Relaxed structures from a DFT study of Se on Si's site at the triple Shockley stacking fault (5,3) on (0001) in SiC (P63mc); 4H polytype

They can include metastable forms, forms that only their symmetry keeps from distorting, and reference structures, such as a clean host or a free molecule. Many lattices were held, and may come from another functional. Learned potentials proposed many of the starting structures, and made any amorphous part.

A periodic cell with the fault and a point defect at one site (144 C, 1 Se and 143 Si atoms), relaxed in r2SCAN:
288
Lattice="9.2277 -5.3276 0 0 10.6552 0 -1.538 -0.8879 30.1988" pbc="T T T"
Si 4.615 -2.664 0.011
Si 7.691 -2.664 0.011
Si 0.001 0 0.011
Si 3.077 0 0.011
Si 6.153 0 0.011
Si 1.539 2.664 0.011
Si 4.615 2.664 0.011
Si 7.691 2.664 0.011
Si 0.001 5.328 0.011
Si 3.077 5.328 0.011
Si 6.153 5.328 0.011
Si 1.539 7.992 0.011
C 4.615 -2.664 1.903
C 7.691 -2.664 1.902
C 0.001 0 1.902
C 3.077 0 1.902
C 6.153 0 1.903
C 1.539 2.664 1.902
C 4.615 2.664 1.902
C 7.691 2.664 1.903
C 0.001 5.328 1.903
C 3.077 5.328 1.903
C 6.153 5.328 1.903
C 1.539 7.992 1.902
Si 6.153 -3.552 2.526
Si 1.539 -0.888 2.526
Si 4.615 -0.888 2.526
Si 7.691 -0.888 2.526
Si 0.001 1.776 2.526
Si 3.077 1.776 2.526
Si 6.153 1.776 2.526
Si 1.539 4.44 2.526
Si 4.615 4.44 2.526
Si 7.691 4.44 2.526
Si 0.001 7.104 2.526
Si 3.077 7.104 2.526
C 6.153 -3.552 4.411
C 1.539 -0.888 4.411
C 4.615 -0.888 4.411
C 7.691 -0.888 4.411
C 0.001 1.776 4.411
C 3.077 1.775 4.411
C 6.153 1.775 4.411
C 1.539 4.439 4.411
C 4.615 4.439 4.411
C 7.691 4.439 4.411
C 0.001 7.103 4.411
C 3.077 7.103 4.411
Si 7.691 -4.44 5.042
Si 3.077 -1.776 5.042
Si 6.153 -1.776 5.042
Si 1.539 0.887 5.041
Si 4.615 0.887 5.042
Si 7.69 0.887 5.041
Si 0.001 3.551 5.042
Si 3.077 3.551 5.042
Si 6.153 3.551 5.042
Si 1.539 6.215 5.042
Si 4.615 6.215 5.042
Si 0.001 8.879 5.041
C 7.69 -4.441 6.933
C 3.076 -1.777 6.934
C 6.152 -1.777 6.933
C 1.538 0.887 6.933
C 4.614 0.887 6.933
C 7.69 0.887 6.933
C 0 3.551 6.933
C 3.076 3.551 6.933
C 6.152 3.551 6.934
C 1.538 6.215 6.933
C 4.614 6.214 6.933
C 0 8.879 6.933
Si 6.152 -3.553 7.556
Si 1.538 -0.889 7.557
Si 4.614 -0.889 7.557
Si 7.69 -0.889 7.557
Si 0 1.775 7.557
Si 3.075 1.775 7.556
Si 6.151 1.774 7.557
Si 1.538 4.439 7.557
Si 4.613 4.438 7.557
Si 7.69 4.439 7.557
Si 0 7.103 7.556
Si 3.076 7.102 7.557
C 6.153 -3.554 9.441
C 1.537 -0.889 9.443
C 4.614 -0.89 9.443
C 7.689 -0.888 9.443
C 0 1.774 9.443
C 3.074 1.774 9.441
C 6.15 1.774 9.443
C 1.538 4.44 9.443
C 4.613 4.438 9.443
C 7.69 4.439 9.443
C 0 7.104 9.441
C 3.076 7.102 9.443
Si 4.616 -2.666 10.067
Si 7.69 -2.664 10.068
Si 0 -0.001 10.071
Si 3.076 -0.002 10.067
Si 6.151 -0.001 10.071
Si 1.537 2.664 10.068
Si 4.611 2.661 10.068
Si 7.688 2.663 10.067
Si 0 5.329 10.067
Si 3.076 5.326 10.071
Si 6.151 5.326 10.068
Si 1.539 7.99 10.068
C 4.619 -2.668 11.953
C 7.691 -2.662 11.954
C 0 -0.001 11.961
C 3.077 -0.004 11.954
C 6.151 -0.001 11.96
C 1.537 2.665 11.954
C 4.608 2.66 11.953
C 7.687 2.662 11.954
C 0 5.333 11.953
C 3.076 5.326 11.96
C 6.15 5.324 11.954
C 1.541 7.99 11.954
Si 7.684 -4.438 12.578
Si 3.083 -1.781 12.574
Si 6.153 -1.778 12.584
Si 1.543 0.89 12.577
Si 4.612 0.886 12.584
Si 7.689 0.888 12.584
Si 3.074 3.55 12.584
Si 6.145 3.547 12.574
Si 0 3.559 12.574
Si 1.538 6.216 12.584
Si 4.615 6.213 12.584
Si 0 8.872 12.578
C 7.677 -4.433 14.466
C 3.087 -1.784 14.456
C 6.153 -1.776 14.475
C 1.552 0.895 14.465
C 4.614 0.885 14.475
C 7.688 0.887 14.475
C 6.141 3.544 14.456
C 0 3.564 14.456
C 3.075 3.552 14.475
C 1.54 6.215 14.475
C 4.614 6.213 14.475
C 0 8.863 14.465
Si 6.147 -3.55 15.097
Si 1.543 -0.892 15.06
Si 4.616 -0.89 15.096
Si 7.689 -0.887 15.096
Si 0 1.78 15.061
Si 3.081 1.778 15.097
Si 6.15 1.774 15.096
Si 1.538 4.441 15.097
Si 4.612 4.438 15.096
Si 7.685 4.436 15.06
Si 0 7.097 15.097
Si 3.077 7.101 15.096
C 6.155 -3.555 16.994
C 1.688 -0.976 16.96
C 4.626 -0.893 16.988
C 7.688 -0.876 16.988
C 3.073 1.773 16.994
C 6.142 1.767 16.988
C 0 1.948 16.961
C 4.602 4.434 16.988
C 7.54 4.352 16.961
C 1.541 4.451 16.988
C 0 7.106 16.994
C 3.086 7.095 16.988
Se 0 -0.001 17.095
Si 4.613 -2.664 17.629
Si 6.152 -0.001 17.624
Si 4.615 2.664 17.629
Si 0 5.325 17.629
Si 3.076 5.327 17.624
Si 7.661 -2.631 17.651
Si 3.12 0.008 17.651
Si 7.675 2.62 17.651
Si 1.567 2.696 17.651
Si 6.108 5.335 17.651
Si 1.553 7.948 17.651
C 4.612 -2.663 19.521
C 7.685 -2.663 19.528
C 3.08 0.003 19.527
C 6.152 -0.001 19.518
C 1.543 2.665 19.528
C 4.617 2.664 19.521
C 7.692 2.658 19.528
C 0 5.324 19.521
C 3.076 5.327 19.519
C 6.148 5.331 19.528
C 1.537 7.985 19.528
C 0 -0.001 19.585
Si 1.521 -0.879 20.142
Si 0 1.755 20.142
Si 7.707 4.449 20.142
Si 6.15 -3.551 20.154
Si 4.615 -0.889 20.152
Si 7.69 -0.888 20.152
Si 3.078 1.776 20.154
Si 6.152 1.775 20.152
Si 1.539 4.439 20.152
Si 4.614 4.439 20.152
Si 0 7.1 20.154
Si 3.077 7.102 20.152
C 6.152 -3.553 22.037
C 1.545 -0.893 22.039
C 4.616 -0.89 22.036
C 7.69 -0.887 22.036
C 0 1.783 22.039
C 3.076 1.775 22.037
C 6.15 1.774 22.036
C 1.538 4.44 22.036
C 4.612 4.438 22.036
C 7.683 4.435 22.039
C 0 7.102 22.037
C 3.078 7.101 22.036
Si 7.693 -4.442 22.66
Si 3.077 -1.777 22.664
Si 6.153 -1.777 22.663
Si 1.535 0.885 22.659
Si 4.613 0.886 22.663
Si 7.69 0.888 22.663
Si 0 3.551 22.664
Si 3.075 3.551 22.663
Si 6.151 3.55 22.664
Si 1.538 6.215 22.663
Si 4.615 6.214 22.663
Si 0 8.882 22.66
C 7.69 -4.44 24.547
C 3.079 -1.778 24.55
C 6.153 -1.777 24.548
C 1.539 0.887 24.547
C 4.614 0.887 24.548
C 7.69 0.888 24.548
C 6.15 3.55 24.55
C 0.001 3.553 24.55
C 3.076 3.551 24.548
C 1.539 6.215 24.548
C 4.615 6.214 24.548
C 0.001 8.878 24.547
Si 4.615 -2.665 25.179
Si 7.691 -2.665 25.178
Si 0.001 -0.001 25.177
Si 3.076 -0.001 25.178
Si 6.152 -0.001 25.179
Si 1.538 2.663 25.178
Si 4.614 2.663 25.179
Si 7.69 2.664 25.178
Si 0.001 5.328 25.179
Si 3.077 5.327 25.179
Si 6.153 5.326 25.178
Si 1.539 7.991 25.178
C 4.616 -2.665 27.07
C 7.691 -2.664 27.07
C 0.001 0 27.07
C 3.077 -0.001 27.07
C 6.153 0 27.07
C 1.539 2.664 27.07
C 4.614 2.663 27.071
C 7.691 2.663 27.07
C 0.001 5.328 27.071
C 3.077 5.327 27.07
C 6.153 5.327 27.07
C 1.539 7.991 27.07
Si 7.691 -4.44 27.693
Si 3.077 -1.776 27.693
Si 6.153 -1.776 27.694
Si 1.539 0.887 27.693
Si 4.615 0.887 27.694
Si 7.691 0.888 27.694
Si 0.001 3.552 27.693
Si 3.077 3.551 27.694
Si 6.153 3.551 27.693
Si 1.539 6.215 27.694
Si 4.615 6.215 27.694
Si 0.001 8.879 27.693
C 7.691 -4.44 29.579
C 3.077 -1.776 29.579
C 6.153 -1.776 29.579
C 1.539 0.888 29.579
C 4.615 0.888 29.579
C 7.691 0.888 29.579
C 0.001 3.552 29.579
C 3.077 3.552 29.579
C 6.153 3.552 29.579
C 1.539 6.216 29.579
C 4.615 6.215 29.579
C 0.001 8.88 29.579

A periodic cell with the fault and a point defect at one site (144 C, 1 Se and 143 Si atoms), relaxed in r2SCAN:
288
Lattice="9.2277 -5.3276 0 0 10.6552 0 -1.538 -0.8879 30.1988" pbc="T T T"
Si 4.614 -2.665 0.011
Si 7.69 -2.665 0.011
Si 0 -0.001 0.011
Si 3.076 -0.001 0.011
Si 6.152 -0.001 0.011
Si 1.538 2.663 0.011
Si 4.614 2.663 0.011
Si 7.69 2.663 0.011
Si 0 5.327 0.011
Si 3.076 5.327 0.011
Si 6.152 5.327 0.011
Si 1.538 7.991 0.011
C 4.613 -2.665 1.902
C 7.689 -2.665 1.901
C -0.001 -0.001 1.902
C 3.075 -0.001 1.901
C 6.151 -0.001 1.901
C 1.537 2.663 1.901
C 4.613 2.663 1.901
C 7.689 2.663 1.902
C -0.001 5.326 1.902
C 3.075 5.326 1.901
C 6.151 5.326 1.902
C 1.537 7.99 1.901
Si 6.151 -3.553 2.526
Si 1.537 -0.889 2.526
Si 4.613 -0.889 2.526
Si 7.689 -0.889 2.526
Si -0.001 1.775 2.526
Si 3.075 1.775 2.526
Si 6.151 1.775 2.526
Si 1.537 4.438 2.526
Si 4.613 4.438 2.526
Si 7.689 4.438 2.526
Si -0.001 7.102 2.526
Si 3.075 7.102 2.526
C 6.15 -3.554 4.41
C 1.536 -0.89 4.41
C 4.612 -0.89 4.41
C 7.688 -0.89 4.41
C -0.002 1.774 4.41
C 3.074 1.774 4.41
C 6.15 1.774 4.41
C 1.536 4.438 4.41
C 4.612 4.437 4.41
C 7.688 4.438 4.41
C -0.002 7.101 4.411
C 3.074 7.101 4.41
Si 7.688 -4.442 5.042
Si 3.074 -1.778 5.042
Si 6.15 -1.778 5.042
Si 1.536 0.886 5.042
Si 4.612 0.885 5.042
Si 7.688 0.886 5.042
Si -0.002 3.55 5.042
Si 3.074 3.549 5.042
Si 6.15 3.549 5.042
Si 1.536 6.213 5.042
Si 4.612 6.213 5.042
Si -0.002 8.877 5.042
C 7.687 -4.443 6.932
C 3.073 -1.779 6.933
C 6.149 -1.779 6.933
C 1.534 0.884 6.932
C 4.61 0.884 6.932
C 7.687 0.885 6.932
C -0.003 3.548 6.933
C 3.072 3.548 6.932
C 6.148 3.548 6.932
C 1.535 6.212 6.933
C 4.611 6.212 6.932
C -0.003 8.876 6.932
Si 6.149 -3.555 7.557
Si 1.535 -0.891 7.557
Si 4.611 -0.891 7.558
Si 7.687 -0.891 7.558
Si -0.003 1.772 7.557
Si 3.072 1.772 7.557
Si 6.148 1.772 7.557
Si 1.535 4.436 7.558
Si 4.61 4.436 7.557
Si 7.686 4.436 7.557
Si -0.003 7.1 7.557
Si 3.073 7.1 7.558
C 6.149 -3.556 9.441
C 1.534 -0.891 9.442
C 4.611 -0.892 9.443
C 7.686 -0.891 9.443
C -0.004 1.772 9.442
C 3.071 1.772 9.441
C 6.147 1.772 9.442
C 1.534 4.437 9.443
C 4.609 4.436 9.442
C 7.686 4.436 9.442
C -0.004 7.101 9.441
C 3.073 7.1 9.443
Si 4.612 -2.668 10.069
Si 7.686 -2.667 10.07
Si -0.004 -0.004 10.069
Si 3.072 -0.003 10.069
Si 6.149 -0.003 10.071
Si 1.534 2.66 10.069
Si 4.609 2.66 10.069
Si 7.685 2.66 10.069
Si -0.004 5.326 10.069
Si 3.073 5.324 10.071
Si 6.147 5.324 10.069
Si 1.534 7.988 10.07
C 4.614 -2.669 11.954
C 7.688 -2.668 11.956
C -0.005 -0.004 11.955
C 3.072 -0.004 11.956
C 6.149 -0.004 11.958
C 1.534 2.661 11.956
C 4.607 2.658 11.952
C 7.683 2.659 11.953
C -0.003 5.329 11.954
C 3.072 5.325 11.958
C 6.146 5.322 11.953
C 1.535 7.99 11.956
Si 7.682 -4.448 12.58
Si 3.079 -1.781 12.576
Si 6.151 -1.779 12.585
Si 1.533 0.884 12.577
Si 4.611 0.884 12.583
Si 7.686 0.887 12.585
Si 3.072 3.549 12.583
Si 6.144 3.546 12.582
Si -0.002 3.555 12.575
Si 1.535 6.215 12.585
Si 4.612 6.211 12.585
Si -0.01 8.875 12.58
C 7.681 -4.447 14.464
C 3.087 -1.782 14.461
C 6.153 -1.779 14.473
C 1.532 0.883 14.473
C 4.612 0.883 14.47
C 7.687 0.888 14.473
C 6.144 3.546 14.458
C 0.001 3.563 14.461
C 3.072 3.55 14.47
C 1.537 6.217 14.473
C 4.614 6.212 14.473
C -0.01 8.874 14.465
Si 1.535 -0.91 15.045
Si -0.02 1.783 15.045
Si 6.152 -3.556 15.101
Si 4.619 -0.889 15.1
Si 7.688 -0.886 15.098
Si 3.08 1.777 15.095
Si 6.148 1.778 15.1
Si 1.54 4.443 15.1
Si 4.614 4.434 15.1
Si 7.681 4.434 15.12
Si -0.002 7.104 15.101
Si 3.077 7.099 15.098
C 1.661 -0.991 16.911
C -0.027 1.932 16.911
C 6.145 -3.557 16.991
C 4.635 -0.892 16.99
C 7.691 -0.877 16.989
C 3.089 1.782 16.975
C 6.15 1.764 16.989
C 4.603 4.442 16.989
C 7.617 4.397 16.955
C 1.546 4.459 16.99
C -0.007 7.099 16.991
C 3.086 7.097 16.989
Si 4.616 -2.665 17.621
Si 7.646 -2.64 17.62
Si 3.108 0.013 17.626
Si 6.156 0.005 17.618
Si 1.566 2.684 17.626
Si 4.624 2.669 17.608
Si 7.683 2.685 17.605
Si 0.001 5.328 17.621
Si 3.083 5.328 17.618
Si 6.168 5.31 17.605
Si 1.538 7.941 17.62
Se 0.461 0.265 17.789
C 4.617 -2.665 19.518
C 7.692 -2.665 19.516
C 3.088 -0.008 19.521
C 6.156 -0.002 19.516
C 1.538 2.677 19.521
C 4.614 2.663 19.509
C 7.689 2.66 19.51
C 0.001 5.33 19.518
C 3.077 5.331 19.516
C 6.149 5.328 19.51
C 1.538 7.992 19.516
C 0 -0.001 19.656
Si 6.151 -3.558 20.141
Si 4.626 -0.893 20.147
Si 7.692 -0.883 20.142
Si 3.078 1.776 20.138
Si 6.151 1.774 20.135
Si 4.613 4.438 20.135
Si 7.652 4.417 20.145
Si 1.541 4.451 20.146
Si -0.005 7.105 20.141
Si 3.082 7.101 20.142
Si 1.581 -0.909 20.192
Si 0.004 1.822 20.192
C 6.153 -3.553 22.03
C 4.618 -0.89 22.035
C 7.692 -0.888 22.032
C 3.076 1.775 22.029
C 6.152 1.776 22.027
C 1.539 4.444 22.035
C 4.614 4.438 22.027
C 7.688 4.438 22.036
C 0.001 7.104 22.03
C 3.078 7.104 22.032
C 1.546 -0.893 22.058
C 0 1.784 22.058
Si 7.685 -4.441 22.664
Si 3.087 -1.782 22.671
Si 6.155 -1.778 22.66
Si 1.544 0.891 22.669
Si 4.616 0.887 22.657
Si 7.689 0.889 22.657
Si 6.148 3.549 22.66
Si 0.001 3.563 22.671
Si 3.077 3.553 22.657
Si 1.539 6.218 22.66
Si 4.615 6.213 22.657
Si -0.003 8.875 22.664
C 7.69 -4.44 24.548
C 6.154 -1.777 24.546
C 4.615 0.888 24.544
C 7.69 0.889 24.544
C 3.077 3.552 24.544
C 6.151 3.551 24.546
C 1.539 6.217 24.546
C 4.615 6.215 24.544
C 0 8.879 24.548
C 3.08 -1.778 24.552
C 1.54 0.888 24.55
C 0.001 3.555 24.552
Si 4.618 -2.666 25.18
Si 7.691 -2.664 25.179
Si 0.001 0 25.179
Si 3.079 0 25.18
Si 6.153 0 25.176
Si 1.54 2.666 25.179
Si 4.614 2.663 25.177
Si 7.689 2.663 25.178
Si 0.001 5.331 25.18
Si 3.077 5.328 25.176
Si 6.152 5.326 25.178
Si 1.539 7.991 25.179
C 4.616 -2.665 27.07
C 7.691 -2.664 27.069
C 0.001 0 27.069
C 3.077 0 27.07
C 6.153 0 27.068
C 1.539 2.664 27.069
C 4.614 2.663 27.068
C 7.69 2.664 27.069
C 0 5.329 27.07
C 3.077 5.328 27.068
C 6.152 5.327 27.069
C 1.539 7.992 27.069
Si 7.69 -4.44 27.694
Si 3.077 -1.776 27.694
Si 6.153 -1.776 27.694
Si 1.539 0.888 27.694
Si 4.615 0.888 27.693
Si 7.69 0.888 27.694
Si 0.001 3.552 27.694
Si 3.077 3.552 27.693
Si 6.152 3.551 27.693
Si 1.539 6.216 27.694
Si 4.615 6.215 27.694
Si 0 8.879 27.694
C 7.69 -4.441 29.578
C 3.076 -1.777 29.578
C 6.152 -1.776 29.578
C 1.538 0.887 29.578
C 4.614 0.887 29.578
C 7.69 0.887 29.578
C 0 3.551 29.578
C 3.076 3.551 29.578
C 6.152 3.551 29.578
C 1.538 6.215 29.578
C 4.614 6.215 29.578
C 0 8.879 29.578

A periodic cell with the fault and a point defect at one site (144 C, 1 Se and 143 Si atoms), relaxed in r2SCAN:
288
Lattice="9.2277 -5.3276 0 0 10.6552 0 -1.538 -0.8879 30.1988" pbc="T T T"
Si 4.614 -2.665 0.015
Si 7.69 -2.664 0.015
Si 0 -0.001 0.015
Si 3.076 -0.001 0.015
Si 6.152 -0.001 0.015
Si 1.538 2.663 0.014
Si 4.614 2.663 0.015
Si 7.689 2.663 0.015
Si 0 5.327 0.015
Si 3.076 5.327 0.015
Si 6.152 5.327 0.015
Si 1.538 7.991 0.015
C 4.614 -2.664 1.906
C 7.69 -2.664 1.905
C 0.001 -0.001 1.905
C 3.077 -0.001 1.905
C 6.152 -0.001 1.906
C 1.539 2.663 1.905
C 4.614 2.663 1.905
C 7.69 2.663 1.906
C 0.001 5.327 1.906
C 3.076 5.327 1.906
C 6.152 5.327 1.905
C 1.539 7.991 1.905
Si 6.152 -3.552 2.528
Si 1.539 -0.889 2.528
Si 4.614 -0.889 2.528
Si 7.69 -0.889 2.528
Si 0.001 1.775 2.527
Si 3.076 1.775 2.527
Si 6.152 1.775 2.528
Si 1.538 4.439 2.528
Si 4.614 4.439 2.528
Si 7.69 4.439 2.528
Si 0.001 7.103 2.528
Si 3.076 7.103 2.528
C 6.152 -3.553 4.412
C 1.539 -0.889 4.412
C 4.614 -0.889 4.412
C 7.69 -0.889 4.412
C 0.001 1.775 4.412
C 3.076 1.775 4.412
C 6.152 1.775 4.412
C 1.538 4.439 4.412
C 4.614 4.439 4.412
C 7.69 4.439 4.412
C 0.001 7.102 4.412
C 3.077 7.103 4.412
Si 7.69 -4.441 5.041
Si 3.077 -1.777 5.042
Si 6.152 -1.777 5.042
Si 1.538 0.887 5.041
Si 4.614 0.887 5.042
Si 7.69 0.887 5.042
Si 0.001 3.551 5.042
Si 3.076 3.551 5.041
Si 6.152 3.551 5.042
Si 1.539 6.215 5.042
Si 4.614 6.214 5.042
Si 0 8.879 5.041
C 7.69 -4.441 6.931
C 3.076 -1.777 6.932
C 6.152 -1.777 6.932
C 1.538 0.886 6.931
C 4.614 0.886 6.932
C 7.69 0.887 6.932
C 0 3.551 6.933
C 3.076 3.551 6.932
C 6.152 3.55 6.933
C 1.538 6.214 6.932
C 4.614 6.214 6.932
C 0 8.879 6.931
Si 6.153 -3.553 7.553
Si 1.538 -0.889 7.554
Si 4.615 -0.889 7.555
Si 7.69 -0.889 7.555
Si 0 1.775 7.554
Si 3.075 1.774 7.553
Si 6.152 1.774 7.555
Si 1.538 4.439 7.555
Si 4.614 4.438 7.555
Si 7.69 4.439 7.554
Si 0 7.103 7.553
Si 3.077 7.102 7.555
C 6.154 -3.554 9.437
C 1.539 -0.889 9.439
C 4.616 -0.89 9.441
C 7.69 -0.888 9.441
C 0.001 1.775 9.439
C 3.075 1.774 9.437
C 6.151 1.774 9.441
C 1.539 4.44 9.44
C 4.613 4.438 9.441
C 7.69 4.439 9.439
C 0.001 7.105 9.437
C 3.078 7.102 9.441
Si 4.618 -2.667 10.063
Si 7.691 -2.664 10.063
Si 0.001 -0.001 10.064
Si 3.077 -0.001 10.063
Si 6.153 -0.001 10.068
Si 1.539 2.663 10.063
Si 4.611 2.661 10.063
Si 7.69 2.663 10.064
Si 0.001 5.331 10.063
Si 3.077 5.327 10.068
Si 6.152 5.326 10.063
Si 1.539 7.99 10.064
C 4.623 -2.669 11.946
C 7.693 -2.663 11.949
C 3.078 -0.003 11.949
C 1.538 2.665 11.949
C 4.607 2.659 11.947
C 7.689 2.663 11.949
C 0.001 5.336 11.946
C 6.152 5.325 11.949
C 1.542 7.991 11.949
C 0.001 -0.001 11.95
C 6.153 -0.001 11.957
C 3.077 5.327 11.957
Si 7.69 -4.439 12.571
Si 3.088 -1.782 12.564
Si 6.156 -1.778 12.58
Si 1.541 0.888 12.571
Si 4.613 0.886 12.58
Si 7.691 0.89 12.58
Si 3.075 3.55 12.58
Si 6.143 3.545 12.564
Si 0.002 3.563 12.564
Si 1.54 6.218 12.58
Si 4.618 6.213 12.58
Si 0.002 8.877 12.571
C 3.097 -1.787 14.441
C 6.136 3.541 14.443
C 0.002 3.573 14.442
C 7.691 -4.44 14.46
C 6.159 -1.778 14.471
C 1.54 0.888 14.46
C 4.612 0.884 14.471
C 7.69 0.893 14.471
C 3.072 3.55 14.471
C 1.541 6.22 14.471
C 4.62 6.211 14.471
C 0.002 8.878 14.46
Si 1.563 -0.902 15.047
Si 0.002 1.802 15.047
Si 7.67 4.427 15.047
Si 6.155 -3.553 15.098
Si 4.621 -0.892 15.095
Si 7.693 -0.882 15.095
Si 3.076 1.774 15.098
Si 6.148 1.773 15.095
Si 1.539 4.446 15.095
Si 4.611 4.435 15.095
Si 0.002 7.105 15.098
Si 3.084 7.101 15.095
C 1.698 -0.98 16.897
C 0.001 1.958 16.898
C 7.538 4.351 16.9
C 6.159 -3.555 16.991
C 4.636 -0.895 16.987
C 7.688 -0.866 16.987
C 3.071 1.772 16.991
C 6.137 1.762 16.987
C 4.596 4.432 16.987
C 1.544 4.461 16.987
C 0.002 7.11 16.991
C 3.095 7.089 16.987
Si 4.621 -2.667 17.625
Si 7.676 -2.63 17.625
Se 0.002 0 17.597
Si 3.114 -0.005 17.625
Si 6.154 0 17.625
Si 7.67 2.634 17.626
Si 1.554 2.697 17.625
Si 4.61 2.66 17.625
Si 0.001 5.334 17.625
Si 3.078 5.327 17.625
Si 6.117 5.324 17.626
Si 1.562 7.961 17.624
C 4.618 -2.666 19.519
C 7.696 -2.663 19.52
C 3.074 -0.006 19.52
C 6.152 0 19.52
C 1.532 2.664 19.52
C 4.611 2.661 19.519
C 7.686 2.668 19.52
C 0.001 5.331 19.519
C 3.077 5.327 19.52
C 6.154 5.322 19.52
C 1.542 7.995 19.52
C -0.001 -0.001 19.838
Si 6.156 -3.554 20.147
Si 4.616 -0.891 20.149
Si 7.692 -0.885 20.15
Si 3.072 1.773 20.147
Si 6.149 1.775 20.15
Si 1.537 4.442 20.149
Si 4.612 4.436 20.149
Si 0.001 7.108 20.147
Si 3.08 7.103 20.149
Si 1.553 -0.897 20.203
Si 0 1.792 20.203
Si 7.675 4.43 20.204
C 6.155 -3.555 22.035
C 4.616 -0.892 22.038
C 7.691 -0.884 22.038
C 3.072 1.773 22.035
C 6.147 1.774 22.038
C 1.536 4.443 22.038
C 4.61 4.435 22.038
C 0 7.106 22.035
C 3.08 7.102 22.038
C 1.56 -0.902 22.081
C -0.001 1.801 22.081
C 7.666 4.425 22.081
Si 7.689 -4.441 22.678
Si 3.089 -1.785 22.685
Si 6.155 -1.778 22.663
Si 1.537 0.887 22.678
Si 4.611 0.884 22.663
Si 7.688 0.891 22.663
Si 6.138 3.543 22.686
Si -0.001 3.567 22.685
Si 3.072 3.55 22.663
Si 1.539 6.218 22.663
Si 4.616 6.212 22.664
Si -0.001 8.878 22.678
C 7.687 -4.44 24.561
C 3.084 -1.782 24.566
C 6.153 -1.777 24.551
C 1.538 0.888 24.561
C 4.611 0.886 24.551
C 7.689 0.889 24.551
C 6.142 3.546 24.566
C -0.001 3.561 24.566
C 3.073 3.55 24.551
C 1.537 6.217 24.551
C 4.615 6.213 24.551
C -0.001 8.877 24.561
Si 4.618 -2.668 25.188
Si 7.69 -2.663 25.187
Si -0.001 -0.001 25.187
Si 3.076 -0.003 25.187
Si 6.151 -0.001 25.181
Si 1.536 2.665 25.187
Si 4.607 2.66 25.189
Si 7.686 2.663 25.187
Si -0.001 5.333 25.188
Si 3.075 5.327 25.181
Si 6.149 5.325 25.187
Si 1.54 7.99 25.187
C 4.617 -2.666 27.078
C 7.69 -2.664 27.078
C 0 -0.001 27.078
C 3.076 -0.002 27.078
C 6.151 -0.001 27.074
C 1.537 2.664 27.078
C 4.61 2.661 27.079
C 7.688 2.663 27.078
C 0 5.331 27.078
C 3.075 5.327 27.074
C 6.151 5.326 27.078
C 1.538 7.991 27.078
Si 7.689 -4.44 27.699
Si 3.077 -1.777 27.699
Si 6.152 -1.776 27.7
Si 1.538 0.887 27.699
Si 4.613 0.886 27.7
Si 7.689 0.888 27.7
Si 0 3.553 27.699
Si 3.074 3.551 27.7
Si 6.15 3.55 27.699
Si 1.538 6.216 27.7
Si 4.614 6.214 27.7
Si -0.001 8.879 27.699
C 7.69 -4.44 29.584
C 3.076 -1.777 29.584
C 6.152 -1.776 29.584
C 1.538 0.887 29.584
C 4.614 0.887 29.584
C 7.689 0.887 29.584
C 0 3.552 29.584
C 3.076 3.552 29.584
C 6.151 3.551 29.584
C 1.538 6.215 29.584
C 4.614 6.214 29.584
C 0 8.879 29.584
